Relaxed surfaces of TiO (C2/m)

Miller indices refer to the conventional cell with roughly a = 9.4 Å, b = 4.2 Å, c = 5.9 Å, beta = 107.5°. A slab's termination, or an adsorbate's site, needn't be the most stable one. Unless it was free, the lattice is the bulk crystal's, which may come from another functional.

A (010) slab with CO added as an adsorbate (1 C, 41 O and 40 Ti atoms, net moment 2 μB), relaxed in r2SCAN+U with the first 20 atoms held:
82
Lattice="9.4865 0 0 -3.6127 11.1994 0 0 0 20.9821" pbc="T T F"
O -1.783 5.602 5.84
O -3.592 11.197 5.848
O 5.873 1.956 6.025
O 1.775 3.69 6.042
O 4.069 7.556 6.025
O -0.034 9.288 6.046
O 2.697 1.066 6.065
Ti 0.726 1.911 6.07
Ti 3.856 2.822 6.112
Ti 6.966 3.704 6.092
O 0.898 6.665 6.07
Ti -1.076 7.514 6.069
Ti 2.054 8.418 6.114
Ti 5.16 9.303 6.095
O 3.18 10.175 6.15
Ti 7.56 0.896 6.159
O 4.985 4.581 6.154
Ti 0.169 4.801 6.153
Ti 5.762 6.5 6.155
Ti -1.64 10.401 6.163
Ti 2.905 1.012 8.144
Ti 5.534 1.827 8.144
Ti 3.72 7.434 8.149
O -0.763 7.557 8.148
Ti 0.348 9.36 8.14
O 7.497 0.923 8.2
O 1.029 1.959 8.153
Ti 8.572 2.79 8.174
O 6.639 3.635 8.171
Ti 2.134 3.769 8.152
Ti 4.754 4.576 8.162
O 0.159 4.655 8.185
O 2.929 5.606 8.163
O 5.689 6.533 8.182
Ti 1.114 6.619 8.158
Ti 6.768 8.38 8.16
O 4.823 9.227 8.162
O -1.639 10.231 8.178
Ti 2.945 10.172 8.186
O 1.124 11.194 8.161
O 9.477 0.013 10.238
O 2.738 0.954 10.232
O 4.912 4.622 10.243
O 0.992 6.57 10.25
O 0.111 9.255 10.248
Ti -1.814 10.21 10.243
Ti 7.641 0.987 10.312
Ti 0.769 1.854 10.291
O 5.764 1.943 10.267
Ti 3.824 2.789 10.259
O 1.892 3.65 10.261
Ti 6.892 3.734 10.285
Ti 0.022 4.608 10.304
O 7.676 5.583 10.267
Ti 5.866 6.571 10.256
Ti -1.02 7.423 10.257
O 3.967 7.545 10.306
Ti 5.101 9.367 10.255
O 3.089 10.226 10.304
Ti 2.032 8.393 10.45
Ti 1.04 6.609 12.237
Ti -2.697 8.424 12.248
Ti 0.277 9.344 12.242
O 7.388 0.943 12.321
Ti 2.805 0.961 12.272
Ti -0.898 2.791 12.345
Ti 2.214 3.72 12.342
O 0.261 4.643 12.297
Ti 4.951 4.747 12.276
O 5.668 6.636 12.338
Ti 3.796 7.517 12.345
O -0.746 7.583 12.341
O 4.894 9.267 12.28
O -1.61 10.202 12.267
Ti 3.057 10.153 12.342
Ti 5.465 1.849 12.354
O 1.077 1.991 12.407
O 6.544 3.629 12.406
O 3.044 5.597 12.541
O 1.032 11.188 12.617
C 1.919 8.365 12.821
O 2.963 8.677 13.734

A (010) slab with CO added as an adsorbate (1 C, 41 O and 40 Ti atoms), relaxed in r2SCAN+U with the first 20 atoms held:
82
Lattice="9.4865 0 0 -3.6127 11.1994 0 0 0 20.9821" pbc="T T F"
O -1.783 5.602 5.84
O -3.592 11.197 5.848
O 5.873 1.956 6.025
O 1.775 3.69 6.042
O 4.069 7.556 6.025
O -0.034 9.288 6.046
O 2.697 1.066 6.065
Ti 0.726 1.911 6.07
Ti 3.856 2.822 6.112
Ti 6.966 3.704 6.092
O 0.898 6.665 6.07
Ti -1.076 7.514 6.069
Ti 2.054 8.418 6.114
Ti 5.16 9.303 6.095
O 3.18 10.175 6.15
Ti 7.56 0.896 6.159
O 4.985 4.581 6.154
Ti 0.169 4.801 6.153
Ti 5.762 6.5 6.155
Ti -1.64 10.401 6.163
Ti 2.906 1.009 8.143
Ti 5.534 1.826 8.142
O -0.772 7.555 8.146
Ti 0.341 9.363 8.144
O 7.499 0.925 8.195
O 1.031 1.958 8.152
Ti 8.574 2.79 8.17
O 6.64 3.634 8.17
Ti 2.136 3.769 8.152
Ti 4.755 4.579 8.163
O 0.158 4.651 8.187
O 2.928 5.604 8.164
O 5.693 6.533 8.183
Ti 1.11 6.616 8.159
Ti 3.723 7.434 8.163
Ti 6.761 8.381 8.157
O 4.826 9.234 8.161
O -1.647 10.233 8.176
Ti 2.947 10.172 8.185
O 1.124 11.195 8.158
O 9.472 0.013 10.229
O 2.741 0.949 10.236
O 4.919 4.616 10.244
O 0.085 9.257 10.241
Ti -1.825 10.208 10.241
Ti 7.651 0.989 10.291
Ti 0.774 1.85 10.286
O 5.77 1.938 10.267
Ti 3.828 2.78 10.26
O 1.896 3.65 10.264
Ti 6.899 3.734 10.281
Ti 0.024 4.602 10.292
O 7.675 5.582 10.275
O 0.967 6.564 10.265
Ti 5.854 6.58 10.262
Ti -1.029 7.427 10.251
O 3.98 7.561 10.289
Ti 5.082 9.36 10.276
O 3.083 10.237 10.314
Ti 2.026 8.391 10.373
Ti 2.788 0.961 12.279
O 7.424 0.955 12.315
Ti 5.49 1.822 12.348
Ti -0.886 2.784 12.335
Ti 2.233 3.718 12.343
O 0.267 4.64 12.309
Ti 4.974 4.711 12.28
Ti 0.92 6.597 12.273
O 5.682 6.609 12.336
Ti -2.725 8.447 12.253
O 4.894 9.296 12.301
Ti 0.246 9.389 12.251
O -1.656 10.227 12.265
O 1.078 1.995 12.407
O 6.563 3.603 12.405
Ti 3.825 7.466 12.429
O -0.77 7.592 12.352
Ti 3.075 10.208 12.368
O 3.099 5.53 12.612
O 1.041 11.185 12.616
C 1.916 8.312 12.776
O 2.867 8.747 13.73

A (010) slab (40 O and 40 Ti atoms, net moment 2 μB), relaxed in r2SCAN+U with the first 20 atoms held:
80
Lattice="9.4865 0 0 -3.6127 11.1994 0 0 0 20.9821" pbc="T T F"
O -1.783 5.602 5.84
O -3.592 11.197 5.848
O 5.873 1.956 6.025
O 1.775 3.69 6.042
O 4.069 7.556 6.025
O -0.034 9.288 6.046
O 2.697 1.066 6.065
Ti 0.726 1.911 6.07
Ti 3.856 2.822 6.112
Ti 6.966 3.704 6.092
O 0.898 6.665 6.07
Ti -1.076 7.514 6.069
Ti 2.054 8.418 6.114
Ti 5.16 9.303 6.095
O 3.18 10.175 6.15
Ti 7.56 0.896 6.159
O 4.985 4.581 6.154
Ti 0.169 4.801 6.153
Ti 5.762 6.5 6.155
Ti -1.64 10.401 6.163
Ti 2.905 1.002 8.144
Ti 5.531 1.827 8.144
Ti 1.101 6.602 8.149
Ti 3.728 7.426 8.145
O 7.504 0.933 8.194
O 1.028 1.951 8.157
Ti 8.574 2.794 8.173
O 6.638 3.635 8.173
Ti 2.134 3.764 8.155
O 0.152 4.642 8.189
Ti 4.752 4.581 8.161
O 2.928 5.597 8.156
O 5.697 6.529 8.189
O -0.774 7.548 8.153
Ti 6.763 8.376 8.168
O 4.83 9.234 8.171
Ti 0.329 9.361 8.153
O -1.657 10.233 8.185
Ti 2.947 10.175 8.161
O 1.12 11.195 8.155
O 2.751 0.941 10.243
O 4.904 4.625 10.247
O 0.954 6.534 10.25
O 9.473 -0.001 10.265
Ti 7.635 0.969 10.273
Ti 0.78 1.833 10.289
O 5.764 1.94 10.273
Ti 3.824 2.782 10.263
O 1.891 3.641 10.264
Ti 6.881 3.748 10.282
Ti 0.013 4.595 10.292
O 7.669 5.587 10.278
Ti 5.847 6.59 10.282
Ti -1.025 7.426 10.289
O 3.971 7.542 10.283
Ti 2.016 8.356 10.275
O 0.085 9.238 10.261
Ti 5.082 9.354 10.286
Ti -1.803 10.189 10.264
O 3.081 10.232 10.259
Ti 3.038 10.343 12.221
Ti 2.813 0.921 12.283
O 7.453 1.048 12.316
Ti -0.884 2.81 12.331
Ti 2.219 3.722 12.342
O 0.225 4.573 12.282
Ti 4.927 4.781 12.28
Ti 1.04 6.534 12.307
Ti -2.7 8.422 12.302
Ti 0.356 9.315 12.318
O -1.587 10.196 12.27
Ti 5.48 1.879 12.363
O 1.116 1.97 12.406
O 6.529 3.665 12.388
O 5.655 6.647 12.359
Ti 3.718 7.529 12.366
O -0.716 7.588 12.404
O 4.775 9.254 12.378
O 3.007 5.606 12.599
O 1.096 11.188 12.644

A (010) slab with H2O added as an adsorbate (2 H, 41 O and 40 Ti atoms), relaxed in r2SCAN+U with the first 20 atoms held:
83
Lattice="9.4865 0 0 -3.6127 11.1994 0 0 0 20.9821" pbc="T T F"
O -1.783 5.602 5.84
O -3.592 11.197 5.848
O 5.873 1.956 6.025
O 1.775 3.69 6.042
O 4.069 7.556 6.025
O -0.034 9.288 6.046
O 2.697 1.066 6.065
Ti 0.726 1.911 6.07
Ti 3.856 2.822 6.112
Ti 6.966 3.704 6.092
O 0.898 6.665 6.07
Ti -1.076 7.514 6.069
Ti 2.054 8.418 6.114
Ti 5.16 9.303 6.095
O 3.18 10.175 6.15
Ti 7.56 0.896 6.159
O 4.985 4.581 6.154
Ti 0.169 4.801 6.153
Ti 5.762 6.5 6.155
Ti -1.64 10.401 6.163
Ti 2.905 1 8.145
Ti 5.531 1.829 8.143
Ti 1.105 6.605 8.147
Ti 3.728 7.429 8.144
O 7.502 0.934 8.192
O 1.029 1.952 8.155
Ti 8.576 2.8 8.176
O 6.638 3.639 8.17
Ti 2.135 3.763 8.155
O 0.153 4.642 8.183
Ti 4.753 4.583 8.161
O 2.928 5.598 8.155
O 5.7 6.531 8.191
O -0.771 7.546 8.156
Ti 6.767 8.382 8.176
O 4.834 9.233 8.173
Ti 0.328 9.364 8.16
O -1.655 10.232 8.194
Ti 2.945 10.176 8.168
O 1.12 11.197 8.151
O 2.759 0.926 10.24
O 4.888 4.626 10.243
O 0.971 6.547 10.249
O 3.097 10.26 10.243
Ti 7.661 1.017 10.273
Ti 0.79 1.824 10.286
O 5.767 1.951 10.269
Ti 3.82 2.775 10.262
O 1.89 3.639 10.275
Ti 6.875 3.757 10.281
Ti 0.015 4.591 10.282
O 7.672 5.588 10.292
Ti 5.839 6.588 10.281
Ti -1.012 7.417 10.282
O 3.964 7.54 10.277
Ti 2.033 8.388 10.261
O 0.089 9.229 10.272
Ti 5.067 9.358 10.293
Ti -1.803 10.167 10.287
O 5.866 11.191 10.277
Ti 2.834 0.893 12.273
O 7.428 1.035 12.302
Ti -0.891 2.774 12.319
Ti 4.917 4.776 12.272
Ti 0.955 6.403 12.278
O 5.635 6.627 12.348
Ti 6.744 8.395 12.341
Ti 0.4 9.304 12.347
O -1.559 10.157 12.303
Ti 3.04 10.301 12.277
O 1.126 1.932 12.408
Ti 5.472 1.881 12.351
Ti 2.223 3.682 12.351
O 6.51 3.658 12.401
O 0.221 4.55 12.351
O -0.639 7.52 12.417
Ti 3.642 7.495 12.358
O 4.723 9.253 12.406
O 2.934 5.585 12.55
O 1.129 11.193 12.644
O -2.606 8.511 14.632
H -1.8 8.027 14.85
H -2.403 9.439 14.794

A (010) slab (40 O and 40 Ti atoms), relaxed in r2SCAN+U with the first 20 atoms held:
80
Lattice="9.4865 0 0 -3.6127 11.1994 0 0 0 20.9821" pbc="T T F"
O -1.783 5.602 5.84
O -3.592 11.197 5.848
O 5.873 1.956 6.025
O 1.775 3.69 6.042
O 4.069 7.556 6.025
O -0.034 9.288 6.046
O 2.697 1.066 6.065
Ti 0.726 1.911 6.07
Ti 3.856 2.822 6.112
Ti 6.966 3.704 6.092
O 0.898 6.665 6.07
Ti -1.076 7.514 6.069
Ti 2.054 8.418 6.114
Ti 5.16 9.303 6.095
O 3.18 10.175 6.15
Ti 7.56 0.896 6.159
O 4.985 4.581 6.154
Ti 0.169 4.801 6.153
Ti 5.762 6.5 6.155
Ti -1.64 10.401 6.163
Ti 2.905 0.999 8.145
Ti 5.531 1.828 8.143
Ti 1.105 6.604 8.147
Ti 3.729 7.428 8.144
O 7.501 0.934 8.192
O 1.029 1.952 8.155
Ti 8.576 2.799 8.176
O 6.637 3.639 8.17
Ti 2.134 3.763 8.156
O 0.152 4.641 8.183
Ti 4.753 4.582 8.161
O 2.927 5.598 8.155
O 5.7 6.53 8.192
O -0.771 7.546 8.155
Ti 6.766 8.378 8.173
O 4.835 9.232 8.173
Ti 0.329 9.364 8.159
O -1.656 10.231 8.192
Ti 2.946 10.176 8.169
O 1.12 11.197 8.151
O 2.759 0.925 10.242
O 4.887 4.628 10.245
O 0.966 6.546 10.249
O 3.101 10.257 10.246
Ti 7.66 1.017 10.275
Ti 0.789 1.823 10.286
O 5.765 1.95 10.269
Ti 3.818 2.774 10.263
O 1.888 3.639 10.275
Ti 6.873 3.757 10.282
Ti 0.013 4.588 10.283
O 7.672 5.589 10.292
Ti 5.841 6.59 10.286
Ti -1.015 7.421 10.279
O 3.967 7.54 10.275
Ti 2.032 8.388 10.26
O 0.091 9.229 10.271
Ti 5.072 9.356 10.293
Ti -1.799 10.172 10.279
O 5.866 11.19 10.273
Ti 2.826 0.888 12.282
O 7.426 1.033 12.299
Ti 5.469 1.878 12.349
Ti -0.892 2.771 12.321
O 0.217 4.545 12.349
Ti 4.914 4.78 12.274
Ti 0.943 6.402 12.278
Ti 6.751 8.408 12.321
O -1.567 10.151 12.291
Ti 3.038 10.297 12.282
O 1.123 1.933 12.405
Ti 2.219 3.682 12.353
O 6.501 3.655 12.402
O 5.638 6.637 12.356
O -0.646 7.526 12.401
Ti 3.637 7.496 12.353
O 4.733 9.248 12.409
Ti 0.39 9.304 12.352
O 2.928 5.589 12.552
O 1.126 11.191 12.64
